Relaxed structures: Fm-3m LaS(100) on Fm-3m NdSb(100)

5 cells of LaS(100) on 4 of NdSb(100), with [031] along [011]; the film is strained by −2.6% and −2.6% in the plane and +0.9% along its normal. The learned potential PET-MAD placed the film on the substrate, for up to three pairs of terminations. DFT then relaxed up to 6 Å on each side of the interface, with the rest of the substrate held and the rest of the film rigid, and the same atoms of each slab alone.

The strained slab of Fm-3m LaS(100) alone (20 La and 20 S atoms), relaxed in r2SCAN+rVV10:
40
Lattice="9.0317 0 0 0 9.0317 0 0 0 22.4" pbc="T T F"
S 3.174 0.45 6.602
S 6.787 2.256 6.602
S 1.367 4.062 6.602
S 4.98 5.869 6.601
S 8.593 7.675 6.602
La 0.465 1.353 6.878
La 4.077 3.159 6.878
La 7.69 4.965 6.878
La 2.271 6.772 6.878
La 5.883 8.578 6.878
La 3.174 0.449 9.643
La 6.787 2.256 9.643
La 1.368 4.062 9.643
La 4.98 5.869 9.642
La 8.593 7.675 9.643
S 0.465 1.353 9.742
S 4.077 3.159 9.741
S 7.69 4.965 9.742
S 2.271 6.772 9.741
S 5.884 8.578 9.741
S 3.173 0.45 12.664
La 0.466 1.351 12.67
S 6.786 2.256 12.664
La 4.079 3.158 12.67
S 1.367 4.063 12.664
La 7.691 4.964 12.67
S 4.98 5.869 12.664
La 2.272 6.77 12.67
S 8.592 7.675 12.664
La 5.885 8.577 12.67
La 3.175 0.449 15.497
La 6.787 2.255 15.497
La 1.368 4.061 15.497
La 4.981 5.868 15.497
La 8.594 7.674 15.497
S 0.466 1.353 15.759
S 4.078 3.16 15.759
S 7.691 4.966 15.759
S 2.272 6.772 15.759
S 5.885 8.579 15.759
